Relaxed structures from a DFT study of these cases:
- tetrakis(dimethylamido)hafnium adsorbed on a full inhibitor layer of (dimethylamino)trimethylsilane (bound by SiMe3(NMe2) + H* → SiC3H9* + C2H7N; 2.7 per nm²) on amorphous WO3 with 4.1 OH per nm² (a model of tungsten's native oxide)
- the reaction O-[C3H9Si]* + Hf(NMe2)4 → O-Hf(NMe2)3* + [C3H9Si]NMe2 (Hf(NMe2)4 = tetrakis(dimethylamido)hafnium) at a full inhibitor layer of (dimethylamino)trimethylsilane (bound by SiMe3(NMe2) + H* → SiC3H9* + C2H7N; 2.7 per nm²) on amorphous WO3 with 4.1 OH per nm² (a model of tungsten's native oxide)
- the reaction Hf(NMe2)4 → HfC8H24N4(H2)* (in which the surface's O-H bond parts, with what it took from the surface in brackets; Hf(NMe2)4 = tetrakis(dimethylamido)hafnium) at a full inhibitor layer of (dimethylamino)trimethylsilane (bound by SiMe3(NMe2) + H* → SiC3H9* + C2H7N; 2.7 per nm²) on amorphous WO3 with 4.1 OH per nm² (a model of tungsten's native oxide)
- the reaction O-H* + Hf(NMe2)4 → O-Hf(NMe2)3* + HNMe2 (Hf(NMe2)4 = tetrakis(dimethylamido)hafnium) at a full inhibitor layer of (dimethylamino)trimethylsilane (bound by SiMe3(NMe2) + H* → SiC3H9* + C2H7N; 2.7 per nm²) on amorphous WO3 with 4.1 OH per nm² (a model of tungsten's native oxide)
- tetrakis(dimethylamido)hafnium adsorbed on a full inhibitor layer of (dimethylamino)trimethylsilane (bound by SiMe3(NMe2) + H* → SiC3H9* + C2H7N; 2.7 per nm²), less one molecule per cell, on amorphous WO3 with 4.1 OH per nm² (a model of tungsten's native oxide)
- the reaction Hf(NMe2)4 → HfC8H24N4(H2)* (in which the surface's O-H bond parts, with what it took from the surface in brackets; Hf(NMe2)4 = tetrakis(dimethylamido)hafnium) at a full inhibitor layer of (dimethylamino)trimethylsilane (bound by SiMe3(NMe2) + H* → SiC3H9* + C2H7N; 2.7 per nm²), less one molecule per cell, on amorphous WO3 with 4.1 OH per nm² (a model of tungsten's native oxide)
- the reaction O-H* + Hf(NMe2)4 → O-Hf(NMe2)3* + HNMe2 (Hf(NMe2)4 = tetrakis(dimethylamido)hafnium) at a full inhibitor layer of (dimethylamino)trimethylsilane (bound by SiMe3(NMe2) + H* → SiC3H9* + C2H7N; 2.7 per nm²), less one molecule per cell, on amorphous WO3 with 4.1 OH per nm² (a model of tungsten's native oxide)
- the reaction O-[C3H9Si]* + Hf(NMe2)4 → O-Hf(NMe2)3* + [C3H9Si]NMe2 (Hf(NMe2)4 = tetrakis(dimethylamido)hafnium) at a full inhibitor layer of (dimethylamino)trimethylsilane (bound by SiMe3(NMe2) + H* → SiC3H9* + C2H7N; 2.7 per nm²), less one molecule per cell, on amorphous WO3 with 4.1 OH per nm² (a model of tungsten's native oxide)

They can include metastable forms and reference structures, such as a clean host or a free molecule. Learned potentials proposed many of the starting structures, and made any amorphous part.

A slab (C20H62HfN4O75Si4W24), relaxed in r2SCAN+rVV10 with the first 41 atoms held:
190
Lattice="13 0 0 -6.5 11.2583 0 0 0 32.5" pbc="T T F"
O 9.265 6.312 6
O 4.03 7.802 6.834
O 5.083 1.396 6.901
O 6.802 7.093 6.996
W 8.525 6.497 7.505
O 9.619 2.319 7.848
W 5.19 7.299 7.954
O -4.59 11.031 8.09
O 8.461 4.839 8.161
O -3.351 7.589 8.39
W 5.209 1.922 8.495
O -0.436 8.037 8.541
O 4.078 3.421 8.591
O 6.772 2.964 8.651
O 0 2.267 8.779
O 4.562 5.848 8.786
O 1.914 5.646 9.039
W 8.707 3.062 9.056
O 5.324 8.605 9.173
O 6.236 0.538 9.312
O -2.498 9.727 9.434
O 3.776 1.086 9.534
O 7.17 6.813 9.628
W -1.751 8.041 9.59
W 3.143 4.679 9.686
W -3.952 10.958 9.659
O -5.116 9.355 10.006
O -2.032 6.262 10.066
O 8.383 1.628 10.191
O 9.856 3.882 10.182
O 2.038 3.284 10.321
W 0.402 2.379 10.408
O 1.269 0.734 10.642
W 6.707 8.163 10.662
O -0.513 4.042 10.75
W 7.045 0.512 11.014
O 11.819 1.503 11.228
O 2.555 7.682 11.188
O 1.342 10.29 11.179
O 3.686 5.254 11.291
O -0.996 8.367 11.286
O 5.691 9.852 11.316
W -1.922 4.955 11.411
O 5.276 7.307 11.628
O 5.324 0.212 11.72
O -3.519 10.33 11.828
O 9.19 5.696 11.94
O 7.732 7.962 12.212
W 5.138 11.247 12.213
W 3.567 7.046 12.398
O 7.257 1.611 12.503
O -1.042 6.103 12.47
O 10.62 3.733 12.743
O 3.487 11.023 12.666
O 3.145 1.517 12.877
O 0.625 2.949 12.881
W 3.95 0.017 12.972
W 8.695 6.76 13.259
O -2.805 7.724 13.325
W -0.788 8.07 13.319
O 1.006 8.729 13.376
O 2.273 6.126 13.528
O 3.654 8.516 13.528
O -1.4 9.688 13.733
O 6.139 11.252 13.715
O 7.171 5.926 13.901
O 4.526 5.891 14.054
O 5.374 0.899 14.247
O 6.085 3.493 14.231
W 6.833 1.931 14.347
O 8.641 2.855 14.268
W 2.296 9.676 14.366
O 8.007 0.002 14.468
W 0.765 3.318 14.581
O 2.72 3.482 14.59
W 10.137 3.75 14.612
O 9.63 5.472 14.568
O 10.894 1.746 14.724
O -0.964 3.999 14.839
O -3.636 10.686 14.751
O -0.724 7.31 14.869
O 8.222 8.113 14.955
W 3.025 5.264 15.099
O 4.087 10.451 15.288
W 6.109 5.49 15.437
W 11.793 0.467 15.494
O 0.457 1.803 15.522
O 1.15 4.974 15.515
W -4.624 9.634 15.781
O 1.966 8.997 15.898
H -1.831 9.548 15.942
O 4.529 4.575 16.083
O 6.789 10.396 16.064
O 7.08 1.853 16.216
H 4.329 2.295 16.229
O 5.982 7.043 16.186
H 4.144 0.572 16.4
O 7.297 4.714 16.441
H -0.139 9.505 16.384
O 9.98 3.486 16.463
O 2.932 6.396 16.646
H -1.619 7.54 16.792
C -1.151 9.475 16.782
C 4.415 1.47 16.944
H -3.1 6.354 16.914
H 0.627 7.564 17.244
O 11.518 0.845 17.306
H -0.341 4.816 17.359
O -3.956 9.277 17.44
H -1.301 10.318 17.447
N -1.372 8.209 17.522
Si 6.18 1.592 17.567
H 3.674 1.664 17.717
H 4.006 9.534 17.728
H 1.053 10.747 17.714
H 5.633 8.929 17.762
H -0.443 3.144 17.876
Si 10.347 4.133 17.899
C -3.338 5.88 17.865
H 3.06 3.557 17.964
H 8.579 5.851 17.968
C -0.814 4.15 18.086
C -0.085 7.722 18.057
H 5.806 5.508 18.219
Si 3.301 6.009 18.22
C 4.916 9.512 18.34
C 7.114 0.191 18.424
H 6.799 3.79 18.469
H 1.547 4.295 18.476
H -5.092 11.098 18.507
C 2.625 4.315 18.614
H -0.249 6.795 18.601
Si 11.901 0.005 18.699
H 0.84 1.489 18.705
H -2.802 6.321 18.715
H 0.308 8.471 18.74
H 3.965 0.15 18.762
C 6.158 2.982 18.816
C 5.087 6.092 18.777
H 5.394 7.134 18.776
H 9.502 2.13 18.948
H 5.151 3.385 18.916
C 0.682 0.457 19.033
H 7.937 0.682 18.952
H 7.424 7.391 18.99
H 2.408 8.221 19.028
H -0.496 4.425 19.093
Hf -2.992 8.457 19.138
H 0.048 10.893 19.175
C 9.532 3.174 19.26
H 4.665 8.987 19.26
H 8.506 3.485 19.431
C 2.519 7.215 19.432
H 2.843 4.045 19.653
C 3.863 0.161 19.841
H 6.496 2.644 19.799
H 5.06 5.726 19.81
H 1.547 6.866 19.776
N 7.951 7.6 19.844
H 7.148 9.544 20.017
H 0.913 0.419 20.1
H 3.078 0.885 20.088
H 8.356 5.531 20.096
H 9.904 0.353 20.205
H 10.077 3.227 20.203
H 4.803 0.531 20.273
C 10.986 0.476 20.255
H 3.166 7.278 20.312
N -2.946 10.091 20.324
H -2.559 5.395 20.525
H 11.217 1.475 20.62
N -1.914 7.414 20.588
C 7.175 8.621 20.583
C 7.948 6.363 20.66
H 6.158 8.26 20.757
H -0.842 5.613 20.872
H 6.925 6.115 20.948
C -1.844 6.036 21.033
H -0.77 9.164 20.98
H 4.857 11.022 21.004
H 0.128 7.65 21.091
C -0.842 8.123 21.289
H 8.552 6.534 21.549
H 7.656 8.802 21.541
C -3.111 10.114 21.764
H -3.984 10.721 22.043
H -2.042 5.96 22.114
H -3.24 9.109 22.164
H -2.236 10.565 22.253
H -0.997 8.095 22.378

A slab (C12H38O75Si4W24), relaxed in r2SCAN+rVV10 with the first 41 atoms held:
153
Lattice="13 0 0 -6.5 11.2583 0 0 0 30" pbc="T T F"
O 9.265 6.312 6
O 4.03 7.802 6.834
O 5.083 1.396 6.901
O 6.802 7.093 6.995
W 8.525 6.497 7.505
O 9.619 2.319 7.848
W 5.19 7.299 7.954
O -4.59 11.031 8.09
O 8.461 4.839 8.161
O -3.351 7.589 8.39
W 5.209 1.922 8.495
O -0.436 8.037 8.541
O 4.078 3.421 8.591
O 6.772 2.964 8.651
O 0 2.267 8.779
O 4.562 5.848 8.786
O 1.914 5.646 9.039
W 8.707 3.062 9.056
O 5.324 8.605 9.173
O 6.236 0.538 9.312
O -2.498 9.727 9.434
O 3.776 1.086 9.534
O 7.17 6.813 9.628
W -1.751 8.041 9.59
W 3.143 4.679 9.686
W -3.952 10.958 9.659
O -5.116 9.355 10.006
O -2.032 6.262 10.066
O 8.383 1.628 10.191
O 9.856 3.882 10.182
O 2.038 3.284 10.321
W 0.402 2.379 10.408
O 1.269 0.734 10.642
W 6.707 8.163 10.662
O -0.513 4.042 10.75
W 7.045 0.512 11.014
O 11.819 1.503 11.228
O 2.555 7.682 11.188
O 1.342 10.29 11.179
O 3.686 5.254 11.291
O -0.996 8.367 11.286
O 5.71 9.841 11.389
W -1.947 4.921 11.461
O 5.273 7.295 11.623
O 5.38 0.15 11.753
O -3.503 10.387 11.791
O 9.205 5.712 11.977
W 11.587 0.001 12.22
O 7.729 7.909 12.206
W 3.578 7.051 12.376
O 7.24 1.672 12.493
O -1.018 6.093 12.451
O 3.235 1.673 12.615
O 3.429 11.028 12.662
O 10.605 3.747 12.801
W 3.895 0.143 12.945
O 0.592 2.825 12.879
W -0.774 8.136 13.19
W 8.729 6.775 13.33
O -2.733 7.695 13.295
O 0.998 8.759 13.281
O 2.297 6.038 13.424
O 3.606 8.481 13.554
O -1.396 9.668 13.737
O 12.482 0.117 13.757
O 7.172 5.933 13.991
O 4.558 5.862 14.052
O 5.315 0.947 14.219
W 6.805 1.933 14.322
O 6.092 3.524 14.266
O 7.943 0.035 14.425
O 8.643 2.845 14.381
W 2.27 9.723 14.353
O 9.629 5.473 14.549
O -3.672 10.901 14.549
W 0.73 3.209 14.572
O 2.634 3.406 14.643
W 10.13 3.747 14.773
O -0.982 3.942 14.847
O -0.521 7.207 14.781
H -0.063 6.345 14.933
O -4.648 8.097 14.916
W 2.944 5.25 15.042
O 10.815 1.772 15.156
O 3.994 10.425 15.342
O 1.052 4.975 15.396
W 5.983 5.505 15.393
O 0.417 1.737 15.555
W -4.571 9.732 15.611
W 11.768 0.376 15.668
O 1.8 9.041 15.831
O 6.752 10.315 15.949
O 4.391 4.63 16.093
O 7.01 1.857 16.207
O 5.977 6.98 16.242
O 2.748 6.61 16.258
H -0.421 10.101 16.408
H 7.193 3.59 16.53
O 9.943 3.863 16.606
O 7.101 4.568 16.562
H -1.795 11.193 16.598
H -2.383 6.907 16.684
O -3.791 9.628 17.124
C -0.907 10.798 17.094
H 8.955 6.736 17.265
H 0.049 7.249 17.332
O 11.748 0.559 17.496
H -0.277 4.844 17.515
C -2.997 6.576 17.526
Si 6.7 0.939 17.576
H 2.273 10.869 17.589
H 3.734 9.039 17.713
Si 2.453 6.94 17.885
H 1.959 0.758 17.986
Si -2.7 4.801 17.955
H -1.247 10.234 17.965
C 0.715 7.557 18.139
C 8.347 0.381 18.236
H 1.157 2.321 18.189
H 0.702 8.647 18.162
H 9.053 1.213 18.276
H 4.919 2.49 18.266
H -0.77 3.34 18.289
C -0.913 4.421 18.296
H 2.055 4.548 18.432
H -2.763 7.221 18.377
H 4.715 7.745 18.398
C 3.72 8.189 18.398
H 6.712 9.31 18.394
C 1.289 1.334 18.629
C 5.822 2.096 18.742
H 3.753 4.977 18.664
C 2.728 5.331 18.789
Si 12.687 0.428 18.908
H 6.444 2.945 19.031
H 8.149 4.523 19.093
H 0.308 7.183 19.082
H 1.755 11.218 19.241
C 9.18 4.256 19.333
H -0.573 4.805 19.26
C 6.532 9.904 19.291
H 3.499 8.562 19.402
H 9.225 3.18 19.515
H 1.794 1.46 19.591
H 5.521 1.575 19.655
H 5.717 9.441 19.846
H 2.539 5.462 19.858
H -5.562 9.852 19.901
H 11.492 2.252 20.129
H 10.684 0.69 20.312
C 11.658 1.183 20.26
H 9.45 4.763 20.263
H 12.156 1.036 21.222

A slab (C20H62HfN4O75Si4W24), relaxed in r2SCAN+rVV10 with the first 41 atoms held:
190
Lattice="13 0 0 -6.5 11.2583 0 0 0 32.5" pbc="T T F"
O 9.265 6.312 6
O 4.03 7.802 6.834
O 5.083 1.396 6.901
O 6.802 7.093 6.996
W 8.525 6.497 7.505
O 9.619 2.319 7.848
W 5.19 7.299 7.954
O -4.59 11.031 8.09
O 8.461 4.839 8.161
O -3.351 7.589 8.39
W 5.209 1.922 8.495
O -0.436 8.037 8.541
O 4.078 3.421 8.591
O 6.772 2.964 8.651
O 0 2.267 8.779
O 4.562 5.848 8.786
O 1.914 5.646 9.039
W 8.707 3.062 9.056
O 5.324 8.605 9.173
O 6.236 0.538 9.312
O -2.498 9.727 9.434
O 3.776 1.086 9.534
O 7.17 6.813 9.628
W -1.751 8.041 9.59
W 3.143 4.679 9.686
W -3.952 10.958 9.659
O -5.116 9.355 10.006
O -2.032 6.262 10.066
O 8.383 1.628 10.191
O 9.856 3.882 10.182
O 2.038 3.284 10.321
W 0.402 2.379 10.408
O 1.269 0.734 10.642
W 6.707 8.163 10.662
O -0.513 4.042 10.75
W 7.045 0.512 11.014
O 11.819 1.503 11.228
O 2.555 7.682 11.188
O 1.342 10.29 11.179
O 3.686 5.254 11.291
O -0.996 8.367 11.286
O 5.658 9.801 11.408
W -1.976 4.938 11.456
O 5.294 7.211 11.58
O 5.337 0.232 11.723
O -3.508 10.427 11.766
O 9.212 5.666 12.011
O 7.704 7.887 12.175
W 5.081 11.254 12.229
W 3.672 7.084 12.306
O -1.011 6.041 12.451
O 7.295 1.532 12.572
O 3.428 11.04 12.706
O 3.192 1.683 12.793
O 10.596 3.705 12.832
O 0.738 2.858 12.926
W 3.9 0.139 12.961
O -2.794 7.717 13.248
W -1.056 8.115 13.202
O 0.977 8.668 13.271
W 8.467 6.596 13.398
O 3.733 8.505 13.442
O 12.523 0.108 13.737
O -1.379 9.75 13.72
O 6.964 5.862 13.754
O 3.432 5.908 13.856
O 5.916 3.424 14.089
W 2.199 9.579 14.25
O 5.258 0.871 14.277
W 6.696 1.943 14.365
O 8.566 2.839 14.46
O -3.717 10.735 14.511
W 0.718 3.307 14.591
O 9.537 5.418 14.568
O 1.417 11.12 14.598
W 10.084 3.682 14.708
O -0.926 3.979 14.821
O 1.169 5.253 14.773
H -0.01 6.465 14.794
O -0.625 7.234 14.797
O 8.261 7.972 14.847
O 10.844 1.763 15.058
O 4.083 10.409 15.347
O 2.644 3.424 15.41
O 0.425 1.805 15.535
W 2.93 5.207 15.458
W -4.596 9.603 15.594
W 11.791 0.374 15.657
O 2.055 8.674 15.701
O 6.811 10.369 15.997
O 4.711 5.249 16.105
O 6.829 1.923 16.235
O 10.143 3.81 16.561
O 7.555 4.857 16.901
H -0.028 5.303 16.94
H -2.388 6.888 16.879
H 0.023 7.863 16.945
H -1.166 10.565 16.919
O 2.361 6.012 17.003
O 6.57 7.457 16.987
O -3.701 9.457 17.039
H 1.993 10.589 17.117
W 6.151 5.795 17.196
H 3.936 8.553 17.162
H -0.022 3.594 17.442
O 11.68 0.608 17.496
H 4.416 0.695 17.48
C 5.292 0.076 17.693
Si 6.834 1.11 17.666
C -0.367 4.599 17.697
H 9.124 6.518 17.731
H 9.252 0.794 17.756
Si -2.217 4.653 17.835
C -2.793 6.413 17.778
C 8.391 0.128 17.852
C 0.437 8.014 17.941
H 0.532 9.091 18.081
Si 2.092 7.209 18.184
C 3.605 8.284 18.164
H 4.207 3.698 18.326
H 7.36 3.284 18.617
H 0.103 4.872 18.642
H -2.418 6.988 18.628
H 6.283 9.201 18.567
H 1.136 1.898 18.662
H -0.272 7.638 18.682
H 4.419 7.783 18.69
H 3.395 9.215 18.692
H -5.228 10.136 18.667
H -1.374 10.834 18.651
H 2.539 3.786 18.912
H 1.925 10.946 18.852
Si 12.29 0.329 19.039
C 6.877 2.397 19.034
O 5.736 5.563 18.951
H 3.451 2.277 19.055
H 10.617 2.636 19.11
C 3.537 3.372 19.122
C 6.773 10.024 19.089
C 10.304 3.657 19.332
H 5.878 2.653 19.388
C 0.422 1.732 19.472
H 9.235 3.604 19.529
H 7.38 7.444 19.575
H -0.08 2.675 19.682
H 8.239 5.277 19.841
H 7.459 2.032 19.883
C 2.039 6.408 19.869
H 1.17 5.769 20.025
H 2.934 5.839 20.128
H 6.884 9.755 20.144
H 10.139 0.947 20.223
H -2.175 3.972 20.238
H 3.931 10.465 20.248
C 10.912 0.184 20.293
H -3.994 7.516 20.263
H 0.998 1.452 20.357
N 4.021 3.781 20.422
C 7.979 7.186 20.444
H 1.951 7.235 20.584
N 7.917 5.733 20.694
H 5.323 7.945 20.658
Hf 5.636 4.94 20.957
H 11.377 0.272 21.282
H 2.11 3.721 21.334
H 7.59 7.707 21.319
H 3.021 2.205 21.417
H 5.606 1.851 21.521
C 3.12 3.302 21.452
H -3.129 5.719 21.529
H 3.811 8.158 21.538
C 4.856 7.829 21.637
C 8.859 5.38 21.769
H 8.857 4.304 21.927
N 4.941 6.461 22.111
H 5.351 8.527 22.33
C 6.094 2.189 22.434
H 3.485 3.568 22.446
H 7.083 1.706 22.494
N 6.191 3.635 22.463
H 8.539 5.87 22.688
H 3.138 6.544 23.213
H 5.508 1.818 23.29
C 4.204 6.309 23.35
C 6.711 4.058 23.749
H 4.28 5.29 23.728
H 6.738 5.147 23.826
H 7.727 3.678 23.939
H 4.59 6.987 24.126
H 6.078 3.684 24.569

A slab (C18H55HfN3O75Si4W24), relaxed in r2SCAN+rVV10 with the first 41 atoms held:
180
Lattice="13 0 0 -6.5 11.2583 0 0 0 32.5" pbc="T T F"
O 9.265 6.312 6
O 4.03 7.802 6.834
O 5.083 1.396 6.901
O 6.802 7.093 6.996
W 8.525 6.497 7.505
O 9.619 2.319 7.848
W 5.19 7.299 7.954
O -4.59 11.031 8.09
O 8.461 4.839 8.161
O -3.351 7.589 8.39
W 5.209 1.922 8.495
O -0.436 8.037 8.541
O 4.078 3.421 8.591
O 6.772 2.964 8.651
O 0 2.267 8.779
O 4.562 5.848 8.786
O 1.914 5.646 9.039
W 8.707 3.062 9.056
O 5.324 8.605 9.173
O 6.236 0.538 9.312
O -2.498 9.727 9.434
O 3.776 1.086 9.534
O 7.17 6.813 9.628
W -1.751 8.041 9.59
W 3.143 4.679 9.686
W -3.952 10.958 9.659
O -5.116 9.355 10.006
O -2.032 6.262 10.066
O 8.383 1.628 10.191
O 9.856 3.882 10.182
O 2.038 3.284 10.321
W 0.402 2.379 10.408
O 1.269 0.734 10.642
W 6.707 8.163 10.662
O -0.513 4.042 10.75
W 7.045 0.512 11.014
O 11.819 1.503 11.228
O 2.555 7.682 11.188
O 1.342 10.29 11.179
O 3.686 5.254 11.291
O -0.996 8.367 11.286
O 5.685 9.805 11.441
W -1.972 4.921 11.471
O 5.308 7.19 11.567
O 5.372 0.208 11.776
O -3.487 10.45 11.787
O 9.145 5.624 12.055
W 11.59 0.007 12.244
O 7.675 7.846 12.207
W 3.676 7.089 12.299
O -0.975 6.017 12.438
O 7.345 1.574 12.552
O 3.435 11.033 12.736
O 3.183 1.693 12.796
O 10.629 3.7 12.832
W 3.864 0.15 13.033
O 0.814 2.988 12.982
O -2.729 7.641 13.013
W -0.957 8.144 13.181
O 0.969 8.707 13.246
W 8.649 6.727 13.427
O 3.77 8.519 13.427
O 12.535 0.197 13.728
O 3.255 5.923 13.753
O -1.443 9.698 13.786
O 5.96 3.531 13.978
O 5.297 0.932 14.235
W 2.245 9.637 14.205
W 6.719 2.042 14.299
O 7.129 6.296 14.374
O 8.592 2.915 14.464
O 9.644 5.467 14.54
W 0.768 3.424 14.649
O -3.739 10.808 14.587
O 1.439 11.145 14.584
W 10.137 3.711 14.742
O -0.892 4.078 14.813
H -0.064 6.435 14.832
O -0.65 7.23 14.768
O -4.122 8.127 14.785
O 1.187 5.347 14.977
O 10.887 1.844 15.069
O 2.777 3.528 15.428
O 4.125 10.481 15.35
W 3.028 5.302 15.473
O 0.45 1.93 15.582
O 2.115 8.701 15.634
W 11.837 0.441 15.694
W -4.572 9.607 15.718
O 4.849 5.596 15.784
O 6.867 10.567 15.986
O 6.84 2.032 16.164
W 6.546 6.319 16.401
O 7.083 8.029 16.443
O 10.184 3.906 16.578
O 7.793 5.2 16.686
H -1.185 10.68 16.745
H 0.123 7.846 16.832
H -2.447 7.017 16.897
H 3.935 8.668 17.021
H 0.054 5.322 17.057
O 2.574 6.042 17.093
O -3.648 9.65 17.143
H 1.922 10.613 17.06
H 4.383 0.786 17.337
C 5.259 0.166 17.544
O 11.691 0.679 17.525
H -0.042 3.61 17.529
Si 6.805 1.188 17.584
H 9.218 0.8 17.7
C 8.333 0.164 17.78
C -0.352 4.625 17.788
C -2.727 6.537 17.838
C 0.498 8 17.842
Si -2.206 4.758 17.877
H -3.801 6.647 17.973
H 0.512 9.078 18.011
C 3.632 8.483 18.05
H 4.374 3.862 18.169
O 5.888 6.297 18.162
Si 2.193 7.316 18.157
H 6.896 3.45 18.537
H 6.268 9.233 18.472
H 3.381 9.451 18.483
H -1.423 10.89 18.48
H -2.235 7.088 18.643
H -0.204 7.561 18.55
H 4.488 8.072 18.578
H 1.243 1.863 18.655
H 0.09 4.864 18.757
H -5.241 10.115 18.774
H 1.829 10.997 18.789
H 2.763 3.902 18.916
C 6.851 2.443 18.963
Si 12.323 0.367 19.063
H 10.192 2.774 19.108
C 3.81 3.6 19.069
C 6.724 10 19.098
H 3.827 2.505 19.158
C 10.149 3.838 19.345
C 0.535 1.716 19.474
H 9.107 4.099 19.536
H 7.755 2.311 19.558
H 6 2.389 19.64
H 0.056 2.67 19.693
C 2.093 6.63 19.889
H 1.339 5.846 19.974
Hf 5.719 5.734 20.085
H 6.736 9.638 20.131
H 3.728 10.806 20.146
N 4.375 4.237 20.246
C 10.935 0.359 20.308
H 10.375 1.292 20.341
H -2.266 4.015 20.251
H 3.021 6.247 20.314
H 1.11 1.414 20.355
H 8.124 7.062 20.425
H 1.76 7.46 20.522
H 4.364 8.701 20.483
H 9.408 5.942 20.857
N 7.444 5.136 20.963
C 8.381 6.238 21.105
H 11.385 0.21 21.294
C 3.689 3.819 21.449
H 2.613 4.041 21.4
N 5.189 7.081 21.532
C 4.543 8.37 21.501
H 3.792 2.735 21.604
H 8.681 3.568 21.671
H 6.94 3.291 21.808
C 7.717 4.053 21.879
H 3.575 8.354 22.027
H 5.162 9.134 21.997
H 8.381 6.644 22.128
H 4.095 4.324 22.328
H 7.759 4.409 22.922
C 5.436 6.701 22.913
H 5.945 5.737 22.981
H 6.061 7.445 23.429
H 4.494 6.623 23.478

A slab (C20H62HfN4O75Si4W24), relaxed in r2SCAN+rVV10 with the first 41 atoms held:
190
Lattice="13 0 0 -6.5 11.2583 0 0 0 32.5" pbc="T T F"
O 9.265 6.312 6
O 4.03 7.802 6.834
O 5.083 1.396 6.901
O 6.802 7.093 6.996
W 8.525 6.497 7.505
O 9.619 2.319 7.848
W 5.19 7.299 7.954
O -4.59 11.031 8.09
O 8.461 4.839 8.161
O -3.351 7.589 8.39
W 5.209 1.922 8.495
O -0.436 8.037 8.541
O 4.078 3.421 8.591
O 6.772 2.964 8.651
O 0 2.267 8.779
O 4.562 5.848 8.786
O 1.914 5.646 9.039
W 8.707 3.062 9.056
O 5.324 8.605 9.173
O 6.236 0.538 9.312
O -2.498 9.727 9.434
O 3.776 1.086 9.534
O 7.17 6.813 9.628
W -1.751 8.041 9.59
W 3.143 4.679 9.686
W -3.952 10.958 9.659
O -5.116 9.355 10.006
O -2.032 6.262 10.066
O 8.383 1.628 10.191
O 9.856 3.882 10.182
O 2.038 3.284 10.321
W 0.402 2.379 10.408
O 1.269 0.734 10.642
W 6.707 8.163 10.662
O -0.513 4.042 10.75
W 7.045 0.512 11.014
O 11.819 1.503 11.228
O 2.555 7.682 11.188
O 1.342 10.29 11.179
O 3.686 5.254 11.291
O -0.996 8.367 11.286
O 5.62 9.823 11.343
W -1.946 4.926 11.449
O 5.311 7.243 11.594
O 5.399 0.159 11.76
O -3.484 10.366 11.787
O 9.206 5.786 12.008
O 7.738 7.95 12.205
W 3.607 7.045 12.344
W 5.212 11.253 12.291
O 7.226 1.776 12.423
O -1.037 6.118 12.449
O 3.225 1.653 12.578
O 0.642 2.748 12.792
O 10.589 3.83 12.82
W 3.89 0.134 12.936
O 3.587 11.062 13.1
W -0.847 8.093 13.21
O 0.995 8.627 13.304
O 2.253 6.095 13.384
W 8.666 6.812 13.357
O -2.768 7.746 13.422
O 3.703 8.526 13.418
O 12.876 0.02 13.529
O -1.327 9.699 13.706
O 4.499 5.85 14.015
O 7.131 5.968 13.968
W 2.266 9.82 13.965
O 5.281 1.054 14.211
O 6.237 3.573 14.249
O 1.225 11.256 14.182
W 6.821 1.922 14.272
O 8.897 2.56 14.413
W 0.801 3.052 14.503
O 2.682 3.44 14.513
O 9.596 5.483 14.598
O -3.578 10.887 14.558
W 10.12 3.765 14.81
O -0.555 7.169 14.799
O -1.103 3.309 14.887
H -0.078 6.308 14.905
O 8.114 8.243 14.853
W 2.835 5.267 14.969
O 0.905 4.86 15.207
O 0.865 1.573 15.45
W 5.914 5.483 15.377
O 2.515 9.458 15.603
W -4.336 9.706 15.71
O 7.09 1.868 16.143
O 4.297 4.707 16.075
O 2.544 6.624 16.174
O 5.994 6.959 16.213
H 7.127 3.563 16.479
O 7.023 4.539 16.545
H -0.419 10.294 16.466
O 9.918 3.786 16.634
O -5.581 10.56 16.732
O -3.133 9.181 16.8
H 4.837 0.181 16.958
H 4.411 8.647 16.956
H -0.815 5.775 17.113
O 11.797 1.656 17.246
H 2.519 10.87 17.295
C -0.734 10.958 17.275
H 0.238 7.853 17.378
Si 7.027 1.018 17.589
W 0.382 1.069 17.563
H -3.697 6.673 17.578
H 9.468 1.222 17.83
H -0.198 4.266 17.809
Si 2.602 7.18 17.772
O 1.42 2.422 17.855
C 4.075 8.31 17.935
C 8.737 0.423 17.967
C -0.908 5.082 17.952
Si 10.348 4.484 18.112
C 1.006 8.074 18.121
H 1.17 9.15 18.112
H -0.96 10.335 18.14
H 8.148 5.602 18.385
C 9.192 5.916 18.36
H 4.911 7.79 18.404
H 3.826 9.196 18.52
H 5.398 2.579 18.616
H 3.102 0.096 18.746
H 2.011 4.926 18.655
H 3.755 5.184 18.668
C 6.421 2.266 18.84
H 7.044 3.163 18.846
C 2.791 5.668 18.842
H -5.063 9.543 18.842
H -0.623 5.627 18.856
H 8.832 0.063 18.995
H 0.613 7.793 19.101
O 0.232 0.382 19.243
H -2.484 8.495 19.203
H -3.554 6.385 19.314
H 10.842 2.436 19.43
C 10.154 3.278 19.51
H 9.139 2.888 19.598
H 7.969 7.956 19.635
H 6.478 8.91 19.582
C 7.565 8.969 19.685
C 3.345 0.337 19.783
H 4.389 0.656 19.793
H 6.439 1.85 19.851
H 2.74 5.954 19.898
H 1.178 2.666 19.994
H 2.739 1.193 20.084
C -2.283 8.716 20.253
H -1.232 9.012 20.327
H 10.381 3.814 20.438
H 0.017 3.895 20.473
H 3.006 9.401 20.523
H -2.397 7.799 20.837
H 4.633 8.789 20.817
C 0.687 3.11 20.856
Si -3.315 10.127 20.901
N -5.06 9.62 20.973
H 8.919 0.402 21.221
C 3.866 9.465 21.207
Hf 12.808 0.124 21.317
N 4.354 10.819 21.324
H 1.451 3.614 21.469
N -0.042 2.132 21.638
C 9.82 0.428 21.852
H 10.157 1.464 21.889
H 8.314 7.717 21.862
H 6.672 8.329 22.087
C 7.725 8.623 22.051
H 3.529 9.065 22.178
H -1.402 3.537 22.434
H -1.661 10.837 22.519
C -2.718 10.57 22.607
C -0.666 2.79 22.77
H 9.517 0.124 22.867
H 3.263 0.171 23.028
H -5.013 9.047 23.015
H -2.785 9.747 23.319
H -1.173 2.072 23.415
H 0.077 3.328 23.378
N 6.539 11.087 23.378
H 5.033 9.628 23.568
H 1.508 1.297 23.691
C 0.962 0.529 24.242
C 5.764 10.163 24.175
H 6.394 9.408 24.679
H -4.804 11.112 24.711
H 5.215 10.687 24.974
H 0.431 1.029 25.068
